Relaxed structures from a DFT study of interstitial O at the 1/2⟨110⟩ 60° dislocation in Rh (Fm-3m)

They can include metastable forms and reference structures, such as a clean host or a free molecule. Learned potentials proposed many of the starting structures, and made any amorphous part.

The defect in the dipole's cell (ORh630), relaxed in PBEsol with the first 423 atoms held:
631
Lattice="40.6923 0 -0.6684 1.2043 26.2167 0.6924 0 0 8.0214" pbc="T T T"
Rh 39.639 9.877 -0.299
Rh 22.783 5.244 -0.15
Rh 38.204 7.618 -0.202
Rh 35.098 9.699 -0.171
Rh 36.579 11.949 -0.233
Rh 33.527 14.043 -0.163
Rh 33.828 0.95 -0.06
Rh 30.61 3.037 -0.112
Rh 35.337 3.162 -0.056
Rh 27.461 5.187 -0.125
Rh 32.133 5.243 -0.098
Rh 36.815 5.379 -0.078
Rh 24.398 7.395 -0.107
Rh 29.011 7.377 -0.102
Rh 19.806 7.525 -0.113
Rh 33.62 7.463 -0.122
Rh 25.966 9.565 -0.075
Rh 30.534 9.587 -0.102
Rh 21.406 9.667 -0.066
Rh 32.038 11.811 -0.119
Rh 38.6 1.124 0.007
Rh 40.088 3.338 0.003
Rh 2.021 7.829 0.24
Rh 33.509 24.956 0.602
Rh 0.868 5.543 0.703
Rh 35.343 20.712 0.672
Rh 36.815 22.917 0.705
Rh 38.303 25.131 0.701
Rh 2.701 1.299 0.774
Rh 40.088 20.876 0.786
Rh 41.566 23.092 0.764
Rh 7.524 1.367 0.937
Rh 4.237 3.482 0.891
Rh 40.325 14.306 0.942
Rh 38.699 18.637 0.91
Rh 12.33 1.321 1.006
Rh 9.119 3.534 1.036
Rh 40.47 7.722 1.049
Rh 38.845 12.043 1.031
Rh 37.264 16.377 1.008
Rh 13.991 3.427 1.091
Rh 5.761 5.64 1.101
Rh 37.373 9.78 1.11
Rh 35.793 14.118 1.095
Rh 31.446 0.884 1.229
Rh 25.124 5.201 1.198
Rh 29.797 5.202 1.227
Rh 20.435 5.313 1.179
Rh 34.471 5.305 1.249
Rh 15.682 5.508 1.171
Rh 10.679 5.668 1.161
Rh 22.096 7.448 1.227
Rh 26.704 7.371 1.234
Rh 31.317 7.41 1.23
Rh 35.918 7.533 1.186
Rh 17.535 7.624 1.223
Rh 13.092 7.872 1.235
Rh 32.817 9.634 1.207
Rh 34.31 11.87 1.167
Rh 36.211 1.033 1.312
Rh 32.972 3.09 1.255
Rh 37.709 3.246 1.306
Rh 39.172 5.462 1.281
Rh 8.712 7.89 1.279
Rh 28.251 9.561 1.252
Rh 19.139 9.757 1.275
Rh 14.644 9.988 1.295
Rh 10.167 10.113 1.344
Rh 16.198 12.118 1.341
Rh 4.257 7.856 1.431
Rh 5.706 10.07 1.444
Rh 7.198 12.293 1.428
Rh 11.697 12.292 1.371
Rh 13.247 14.443 1.402
Rh 8.709 14.504 1.432
Rh 2.382 25.305 1.436
Rh 2.685 12.212 1.54
Rh 4.172 14.444 1.496
Rh 1.112 16.556 1.548
Rh 5.676 16.668 1.478
Rh 10.244 16.691 1.451
Rh 2.59 18.792 1.498
Rh 7.199 18.879 1.478
Rh 11.812 18.861 1.483
Rh 4.077 21.012 1.474
Rh 8.749 21.069 1.501
Rh 5.6 23.218 1.488
Rh 7.151 25.407 1.544
Rh 1.209 9.975 1.613
Rh 10.326 23.24 1.551
Rh 11.919 25.398 1.622
Rh 34.413 22.821 1.972
Rh 35.906 25.035 1.999
Rh 0.304 1.219 2.051
Rh 1.797 3.434 2.077
Rh 37.731 20.793 2.1
Rh 39.194 23.009 2.075
Rh 40.692 25.222 2.07
Rh 5.11 1.342 2.204
Rh 40.986 18.722 2.196
Rh 9.931 1.367 2.315
Rh 6.673 3.512 2.323
Rh 3.327 5.594 2.303
Rh 41.111 12.137 2.288
Rh 39.531 16.474 2.272
Rh 36.434 18.532 2.334
Rh 14.732 1.227 2.363
Rh 16.392 3.313 2.441
Rh 11.568 3.517 2.406
Rh 39.639 9.877 2.374
Rh 36.579 11.949 2.441
Rh 38.059 14.212 2.351
Rh 35.003 16.28 2.438
Rh 22.783 5.244 2.524
Rh 27.461 5.187 2.549
Rh 18.073 5.403 2.511
Rh 13.223 5.612 2.504
Rh 8.193 5.663 2.482
Rh 38.204 7.618 2.472
Rh 35.098 9.699 2.502
Rh 33.527 14.043 2.511
Rh 33.828 0.95 2.613
Rh 30.61 3.037 2.562
Rh 35.337 3.162 2.617
Rh 32.133 5.243 2.576
Rh 36.815 5.379 2.596
Rh 24.398 7.395 2.567
Rh 29.011 7.377 2.572
Rh 19.806 7.525 2.561
Rh 33.62 7.463 2.552
Rh 15.296 7.746 2.563
Rh 10.905 7.923 2.589
Rh 25.966 9.565 2.599
Rh 30.534 9.587 2.572
Rh 21.406 9.667 2.608
Rh 16.886 9.868 2.619
Rh 32.038 11.811 2.554
Rh 38.6 1.124 2.681
Rh 40.088 3.338 2.677
Rh 6.492 7.859 2.666
Rh 7.936 10.096 2.723
Rh 12.404 10.082 2.652
Rh 13.949 12.223 2.691
Rh 9.446 12.31 2.731
Rh 4.946 12.263 2.812
Rh 6.442 14.485 2.795
Rh 10.978 14.492 2.751
Rh 3.393 16.621 2.843
Rh 7.96 16.694 2.798
Rh 12.528 16.655 2.783
Rh 4.893 18.845 2.82
Rh 9.506 18.885 2.816
Rh 1.739 20.95 2.801
Rh 6.413 21.054 2.822
Rh 3.238 23.165 2.794
Rh 4.764 25.371 2.82
Rh 2.021 7.829 2.913
Rh 3.464 10.04 2.855
Rh 1.901 14.385 2.884
Rh 11.086 21.055 2.852
Rh 7.963 23.243 2.859
Rh 12.687 23.206 2.908
Rh 9.538 25.418 2.928
Rh 14.3 25.339 2.979
Rh 35.343 20.712 3.346
Rh 33.509 24.956 3.276
Rh 2.701 1.299 3.447
Rh 0.868 5.543 3.376
Rh 36.815 22.917 3.379
Rh 41.566 23.092 3.438
Rh 38.303 25.131 3.375
Rh 40.088 20.876 3.459
Rh 7.524 1.367 3.611
Rh 4.237 3.482 3.565
Rh 40.325 14.306 3.616
Rh 38.699 18.637 3.584
Rh 12.33 1.321 3.679
Rh 9.119 3.534 3.71
Rh 40.47 7.722 3.722
Rh 38.845 12.043 3.705
Rh 37.264 16.377 3.682
Rh 13.991 3.427 3.765
Rh 15.682 5.508 3.845
Rh 5.761 5.64 3.775
Rh 10.679 5.668 3.835
Rh 37.373 9.78 3.784
Rh 34.31 11.87 3.84
Rh 35.793 14.118 3.769
Rh 31.446 0.884 3.903
Rh 32.972 3.09 3.929
Rh 25.124 5.201 3.871
Rh 29.797 5.202 3.901
Rh 20.435 5.313 3.852
Rh 34.471 5.305 3.923
Rh 22.096 7.448 3.901
Rh 26.704 7.371 3.908
Rh 31.317 7.41 3.904
Rh 35.918 7.533 3.86
Rh 17.535 7.624 3.897
Rh 13.092 7.872 3.909
Rh 28.251 9.561 3.926
Rh 32.817 9.634 3.881
Rh 19.139 9.757 3.949
Rh 36.211 1.033 3.985
Rh 37.709 3.246 3.98
Rh 39.172 5.462 3.955
Rh 8.712 7.89 3.953
Rh 14.644 9.988 3.969
Rh 10.167 10.113 4.018
Rh 16.198 12.118 4.015
Rh 11.697 12.292 4.044
Rh 4.257 7.856 4.105
Rh 5.706 10.07 4.117
Rh 7.198 12.293 4.102
Rh 13.247 14.443 4.076
Rh 8.709 14.504 4.106
Rh 10.244 16.691 4.125
Rh 4.077 21.012 4.148
Rh 2.382 25.305 4.11
Rh 2.685 12.212 4.213
Rh 4.172 14.444 4.17
Rh 1.112 16.556 4.222
Rh 5.676 16.668 4.152
Rh 2.59 18.792 4.172
Rh 7.199 18.879 4.152
Rh 11.812 18.861 4.156
Rh 8.749 21.069 4.175
Rh 5.6 23.218 4.161
Rh 10.326 23.24 4.225
Rh 7.151 25.407 4.217
Rh 1.209 9.975 4.286
Rh 11.919 25.398 4.295
Rh 34.413 22.821 4.646
Rh 0.304 1.219 4.725
Rh 39.194 23.009 4.749
Rh 35.906 25.035 4.672
Rh 40.692 25.222 4.744
Rh 1.797 3.434 4.751
Rh 37.731 20.793 4.774
Rh 5.11 1.342 4.877
Rh 39.531 16.474 4.946
Rh 40.986 18.722 4.87
Rh 14.732 1.227 5.036
Rh 9.931 1.367 4.989
Rh 6.672 3.512 4.996
Rh 3.327 5.594 4.977
Rh 39.639 9.877 5.048
Rh 41.111 12.137 4.962
Rh 38.059 14.212 5.025
Rh 36.434 18.532 5.008
Rh 16.392 3.313 5.115
Rh 11.568 3.517 5.079
Rh 38.204 7.618 5.146
Rh 36.579 11.949 5.114
Rh 35.003 16.28 5.112
Rh 30.61 3.037 5.236
Rh 22.783 5.244 5.198
Rh 27.461 5.187 5.223
Rh 32.133 5.243 5.25
Rh 18.073 5.403 5.184
Rh 13.223 5.612 5.177
Rh 8.193 5.663 5.156
Rh 24.398 7.395 5.241
Rh 29.011 7.377 5.246
Rh 19.806 7.525 5.234
Rh 33.62 7.463 5.226
Rh 15.296 7.746 5.237
Rh 30.534 9.587 5.246
Rh 35.098 9.699 5.176
Rh 32.038 11.811 5.228
Rh 33.527 14.043 5.185
Rh 33.828 0.95 5.287
Rh 35.337 3.162 5.291
Rh 40.088 3.338 5.35
Rh 36.815 5.379 5.27
Rh 6.492 7.859 5.34
Rh 10.905 7.923 5.263
Rh 25.966 9.565 5.272
Rh 21.406 9.667 5.282
Rh 16.886 9.868 5.293
Rh 12.404 10.082 5.325
Rh 38.6 1.124 5.354
Rh 7.936 10.096 5.397
Rh 13.949 12.223 5.365
Rh 9.446 12.31 5.404
Rh 10.978 14.492 5.425
Rh 3.464 10.04 5.529
Rh 4.946 12.263 5.486
Rh 6.442 14.485 5.469
Rh 3.393 16.621 5.517
Rh 7.96 16.694 5.472
Rh 12.528 16.655 5.456
Rh 4.893 18.845 5.494
Rh 9.506 18.885 5.49
Rh 1.739 20.95 5.475
Rh 6.413 21.054 5.496
Rh 11.086 21.055 5.526
Rh 3.238 23.165 5.468
Rh 7.963 23.243 5.533
Rh 4.764 25.371 5.494
Rh 2.021 7.829 5.587
Rh 1.901 14.385 5.557
Rh 12.687 23.206 5.582
Rh 9.538 25.418 5.602
Rh 14.3 25.339 5.653
Rh 33.509 24.956 5.95
Rh 0.868 5.543 6.05
Rh 35.343 20.712 6.02
Rh 38.303 25.131 6.049
Rh 2.701 1.299 6.121
Rh 40.088 20.876 6.133
Rh 36.815 22.917 6.052
Rh 41.566 23.092 6.112
Rh 4.237 3.482 6.239
Rh 7.524 1.367 6.284
Rh 40.325 14.306 6.29
Rh 38.699 18.637 6.258
Rh 12.33 1.321 6.353
Rh 13.991 3.427 6.438
Rh 9.119 3.534 6.383
Rh 5.761 5.64 6.449
Rh 40.47 7.722 6.396
Rh 38.845 12.043 6.378
Rh 35.793 14.118 6.442
Rh 37.264 16.377 6.356
Rh 25.124 5.201 6.545
Rh 20.435 5.313 6.526
Rh 15.682 5.508 6.518
Rh 10.679 5.668 6.509
Rh 35.918 7.533 6.533
Rh 37.373 9.78 6.457
Rh 34.31 11.87 6.514
Rh 31.446 0.884 6.576
Rh 32.972 3.09 6.603
Rh 29.797 5.202 6.575
Rh 34.471 5.305 6.596
Rh 39.172 5.462 6.629
Rh 22.096 7.448 6.574
Rh 26.704 7.371 6.581
Rh 31.317 7.41 6.577
Rh 17.535 7.624 6.571
Rh 8.712 7.89 6.627
Rh 13.092 7.872 6.583
Rh 28.251 9.561 6.599
Rh 32.817 9.634 6.554
Rh 19.139 9.757 6.622
Rh 14.644 9.988 6.643
Rh 36.211 1.033 6.659
Rh 37.709 3.246 6.654
Rh 10.167 10.113 6.691
Rh 16.198 12.118 6.689
Rh 11.697 12.292 6.718
Rh 4.257 7.856 6.778
Rh 5.706 10.071 6.791
Rh 7.198 12.293 6.775
Rh 4.172 14.444 6.843
Rh 13.247 14.443 6.75
Rh 8.709 14.504 6.78
Rh 5.676 16.668 6.826
Rh 10.244 16.691 6.799
Rh 2.59 18.792 6.846
Rh 7.199 18.879 6.826
Rh 11.812 18.861 6.83
Rh 4.077 21.012 6.821
Rh 8.749 21.069 6.848
Rh 5.6 23.218 6.835
Rh 2.382 25.305 6.784
Rh 2.685 12.212 6.887
Rh 1.112 16.556 6.895
Rh 10.326 23.24 6.898
Rh 7.151 25.407 6.891
Rh 1.209 9.975 6.96
Rh 11.919 25.398 6.969
Rh 34.413 22.821 7.319
Rh 35.906 25.035 7.346
Rh 0.304 1.219 7.398
Rh 1.797 3.434 7.424
Rh 37.731 20.793 7.447
Rh 39.194 23.009 7.422
Rh 40.692 25.222 7.417
Rh 40.986 18.722 7.544
Rh 5.11 1.342 7.551
Rh 41.111 12.137 7.635
Rh 39.531 16.474 7.62
Rh 14.732 1.227 7.71
Rh 9.931 1.367 7.662
Rh 6.672 3.512 7.67
Rh 3.327 5.594 7.651
Rh 38.059 14.212 7.698
Rh 36.434 18.532 7.681
Rh 16.392 3.313 7.788
Rh 11.568 3.517 7.753
Rh 8.193 5.663 7.829
Rh 35.003 16.28 7.785
Rh 18.073 5.403 7.858
Rh 13.223 5.612 7.851
Rh 15.296 7.746 7.911
Rh 10.905 7.924 7.936
Rh 6.492 7.859 8.014
Rh 16.886 9.868 7.967
Rh 12.404 10.082 7.999
Rh 13.949 12.223 8.038
Rh 7.936 10.096 8.07
Rh 9.446 12.31 8.078
Rh 6.442 14.485 8.143
Rh 10.978 14.492 8.1
Rh 7.96 16.694 8.146
Rh 12.528 16.655 8.131
Rh 1.739 20.95 8.149
Rh 3.238 23.165 8.142
Rh 3.464 10.04 8.202
Rh 4.946 12.263 8.16
Rh 1.901 14.385 8.232
Rh 3.393 16.621 8.191
Rh 4.893 18.845 8.168
Rh 9.506 18.885 8.164
Rh 6.413 21.054 8.171
Rh 11.086 21.055 8.2
Rh 7.963 23.243 8.207
Rh 4.764 25.371 8.168
Rh 12.687 23.206 8.256
Rh 14.3 25.339 8.327
Rh 9.538 25.418 8.276
Rh 19.515 1.023 -0.283
Rh 24.289 0.85 -0.242
Rh 29.058 0.848 -0.164
Rh 25.884 3.013 -0.173
Rh 21.158 3.115 -0.208
Rh 27.504 11.744 -0.057
Rh 29.018 13.955 -0.053
Rh 22.963 11.812 -0.027
Rh 24.516 13.955 0.002
Rh 26.055 16.116 0.03
Rh 23.147 18.387 0.14
Rh 27.521 18.367 0.093
Rh 25.529 20.57 0.225
Rh 30.476 20.613 0.288
Rh 22.17 22.873 0.307
Rh 27.091 22.707 0.351
Rh 23.875 24.927 0.377
Rh 28.686 24.885 0.449
Rh 31.984 22.774 0.495
Rh 17.126 1.124 1.042
Rh 26.669 0.832 1.125
Rh 21.911 0.911 1.075
Rh 23.523 3.047 1.144
Rh 18.779 3.212 1.115
Rh 34.196 18.424 1.134
Rh 28.245 3.01 1.192
Rh 31.269 13.988 1.236
Rh 32.752 16.212 1.193
Rh 23.683 9.599 1.266
Rh 25.234 11.756 1.297
Rh 29.77 11.767 1.254
Rh 20.7 11.897 1.319
Rh 26.769 13.937 1.317
Rh 28.286 16.151 1.323
Rh 22.261 14.034 1.357
Rh 17.766 14.257 1.383
Rh 23.815 16.163 1.393
Rh 19.329 16.394 1.427
Rh 14.806 16.588 1.442
Rh 29.737 18.386 1.375
Rh 25.333 18.306 1.451
Rh 20.929 18.528 1.482
Rh 16.401 18.729 1.488
Rh 18.064 20.857 1.542
Rh 13.414 21.011 1.527
Rh 28.051 20.59 1.573
Rh 22.872 20.651 1.56
Rh 19.777 22.96 1.612
Rh 15.044 23.142 1.587
Rh 24.623 22.711 1.653
Rh 29.549 22.744 1.74
Rh 26.276 24.875 1.744
Rh 21.458 25.053 1.691
Rh 16.68 25.252 1.659
Rh 32.911 20.66 1.757
Rh 31.103 24.914 1.852
Rh 24.289 0.849 2.432
Rh 19.515 1.023 2.395
Rh 29.057 0.848 2.509
Rh 25.883 3.013 2.501
Rh 21.158 3.115 2.465
Rh 27.504 11.744 2.616
Rh 22.964 11.812 2.646
Rh 29.018 13.955 2.619
Rh 30.513 16.177 2.603
Rh 31.966 18.394 2.611
Rh 18.446 12.003 2.666
Rh 24.515 13.956 2.678
Rh 20.014 14.143 2.709
Rh 15.51 14.36 2.729
Rh 26.057 16.116 2.698
Rh 21.572 16.274 2.75
Rh 17.075 16.5 2.774
Rh 23.147 18.377 2.791
Rh 27.521 18.363 2.763
Rh 18.676 18.64 2.824
Rh 14.11 18.805 2.823
Rh 25.52 20.56 2.876
Rh 20.439 20.758 2.874
Rh 15.746 20.943 2.877
Rh 17.409 23.057 2.937
Rh 30.484 20.612 2.95
Rh 27.089 22.699 3.023
Rh 22.173 22.87 2.955
Rh 19.066 25.152 3.011
Rh 23.876 24.922 3.054
Rh 28.685 24.883 3.119
Rh 31.985 22.776 3.165
Rh 21.909 0.916 3.748
Rh 17.125 1.124 3.716
Rh 26.668 0.833 3.798
Rh 23.524 3.047 3.817
Rh 18.779 3.211 3.789
Rh 34.194 18.426 3.809
Rh 28.245 3.012 3.865
Rh 23.683 9.599 3.94
Rh 29.77 11.768 3.928
Rh 31.268 13.989 3.91
Rh 32.751 16.211 3.867
Rh 25.233 11.758 3.97
Rh 20.7 11.896 3.992
Rh 26.771 13.931 3.991
Rh 22.259 14.031 4.032
Rh 28.283 16.148 3.995
Rh 29.739 18.386 4.044
Rh 17.764 14.255 4.056
Rh 23.812 16.151 4.06
Rh 19.329 16.387 4.104
Rh 14.806 16.588 4.115
Rh 25.351 18.277 4.105
Rh 22.754 20.69 4.113
Rh 20.913 18.515 4.155
Rh 16.401 18.73 4.162
Rh 28.097 20.589 4.24
Rh 18.097 20.858 4.211
Rh 13.417 21.011 4.201
Rh 24.658 22.715 4.326
Rh 19.791 22.96 4.287
Rh 15.043 23.143 4.262
Rh 16.679 25.252 4.333
Rh 32.891 20.66 4.429
Rh 29.572 22.753 4.41
Rh 26.282 24.876 4.418
Rh 21.461 25.05 4.361
Rh 31.11 24.919 4.525
Rh 24.287 0.852 5.106
Rh 19.518 1.018 5.066
Rh 21.158 3.116 5.139
Rh 29.064 0.855 5.183
Rh 25.884 3.014 5.174
Rh 27.504 11.745 5.29
Rh 22.963 11.81 5.32
Rh 18.444 11.997 5.34
Rh 29.018 13.956 5.294
Rh 30.511 16.179 5.277
Rh 31.965 18.392 5.285
Rh 24.515 13.951 5.351
Rh 20.005 14.124 5.381
Rh 15.51 14.359 5.404
Rh 26.054 16.116 5.376
Rh 21.57 16.267 5.425
Rh 17.073 16.499 5.447
Rh 27.534 18.35 5.432
Rh 23.151 18.308 5.468
Rh 18.672 18.635 5.5
Rh 14.112 18.806 5.497
Rh 15.755 20.944 5.547
O 23.894 20.148 5.58
Rh 25.823 20.554 5.562
Rh 30.478 20.613 5.632
Rh 20.427 20.753 5.558
Rh 22.191 22.871 5.634
Rh 17.411 23.057 5.61
Rh 27.167 22.75 5.706
Rh 23.879 24.924 5.724
Rh 19.067 25.152 5.684
Rh 31.985 22.778 5.84
Rh 28.71 24.902 5.796
Rh 21.909 0.918 6.422
Rh 17.125 1.124 6.389
Rh 26.671 0.835 6.473
Rh 23.524 3.047 6.492
Rh 28.246 3.012 6.54
Rh 18.778 3.211 6.462
Rh 32.751 16.211 6.54
Rh 34.194 18.426 6.483
Rh 23.683 9.599 6.614
Rh 25.234 11.758 6.645
Rh 29.77 11.768 6.601
Rh 31.268 13.988 6.584
Rh 20.7 11.895 6.667
Rh 26.771 13.93 6.665
Rh 22.258 14.03 6.704
Rh 17.765 14.257 6.731
Rh 28.283 16.148 6.672
Rh 23.811 16.15 6.748
Rh 29.738 18.386 6.727
Rh 19.33 16.388 6.774
Rh 14.806 16.588 6.79
Rh 25.356 18.279 6.811
Rh 20.918 18.521 6.832
Rh 16.4 18.73 6.836
Rh 28.088 20.594 6.926
Rh 18.096 20.859 6.894
Rh 13.418 21.011 6.875
Rh 15.043 23.143 6.934
Rh 22.762 20.73 7.045
Rh 24.649 22.728 7.005
Rh 19.791 22.96 6.958
Rh 21.463 25.05 7.04
Rh 16.679 25.252 7.006
Rh 32.889 20.66 7.102
Rh 29.564 22.753 7.093
Rh 26.285 24.88 7.088
Rh 31.106 24.918 7.201
Rh 18.446 12.003 8.014
Rh 30.513 16.177 7.951
Rh 31.966 18.392 7.959
Rh 20.014 14.144 8.055
Rh 15.51 14.359 8.077
Rh 21.573 16.277 8.1
Rh 17.075 16.5 8.121
Rh 18.675 18.64 8.175
Rh 14.109 18.805 8.17
Rh 20.432 20.76 8.244
Rh 15.745 20.943 8.217
Rh 17.41 23.058 8.283
Rh 19.067 25.153 8.358
